Relaxed point defects in Nb3Lu6C8 (P1)

Each is one defect in a periodic cell, named by the atoms that it adds and removes. Nearby atoms may have rearranged, and its site needn't be the most stable one. Unless it was free, the lattice is the bulk crystal's, which may come from another functional.

One interstitial H atom (C8HLu6Nb3), relaxed in r2SCAN with the lattice free:
18
Lattice="5.808 -0.0153 -0.0243 0.9524 5.7321 -0.0291 4.7966 5.0346 7.217" pbc="T T T"
H 6.751 5.586 0.125
Lu 2.969 4.389 0.357
C 4.887 3.157 0.801
Lu 6.74 1.765 1.151
C 3.975 6.231 1.393
Nb 5.772 4.724 2.067
C 7.606 3.634 2.309
Lu 3.849 2.246 2.73
C 6.675 6.566 3.195
Lu 2.917 5.381 3.553
C 4.951 4.19 3.918
Lu 7.767 8.498 4.34
Nb 5.876 5.924 4.922
C 3.948 7.088 4.905
C 7.676 4.707 5.612
Lu 4.82 8.922 5.974
C 6.804 7.524 6.326
Nb 8.433 6.37 6.701
